Relaxed crystal structures

Sc5Al3 (P63/mcm), relaxed in PBEsol:
{"group": "P6_3/mcm", "cell": {"a": 8.249, "c": 5.786}, "sites": [["Sc", "4d", "1/3", "2/3", 0], ["Sc", "6g", 0.2366, 0, 0.25], ["Al", "6g", 0.5967, 0, 0.25]]}

Sc3Al2 (P42/mnm), relaxed in PBEsol:
{"group": "P4_2/mnm", "cell": {"a": 7.656, "c": 7.048}, "sites": [["Sc", "4f", 0.3485, 0.3485, 0], ["Sc", "4g", 0.1988, 0.8012, 0], ["Sc", "4d", 0, 0.5, 0.25], ["Al", "8j", 0.1235, 0.1235, 0.2042]]}

Sc9Al (Amm2), relaxed in r2SCAN:
{"group": "Amm2", "cell": {"a": 5.221, "b": 3.276, "c": 27.908}, "sites": [["Al", "2a", 0, 0, 0], ["Sc", "2a", 0, 0, 0.2001], ["Sc", "2a", 0, 0, 0.4086], ["Sc", "2a", 0, 0, 0.5965], ["Sc", "2a", 0, 0, 0.805], ["Sc", "2b", 0.5, 0, 0.1344], ["Sc", "2b", 0.5, 0, 0.3373], ["Sc", "2b", 0.5, 0, 0.5294], ["Sc", "2b", 0.5, 0, 0.736], ["Sc", "2b", 0.5, 0, 0.9352]]}
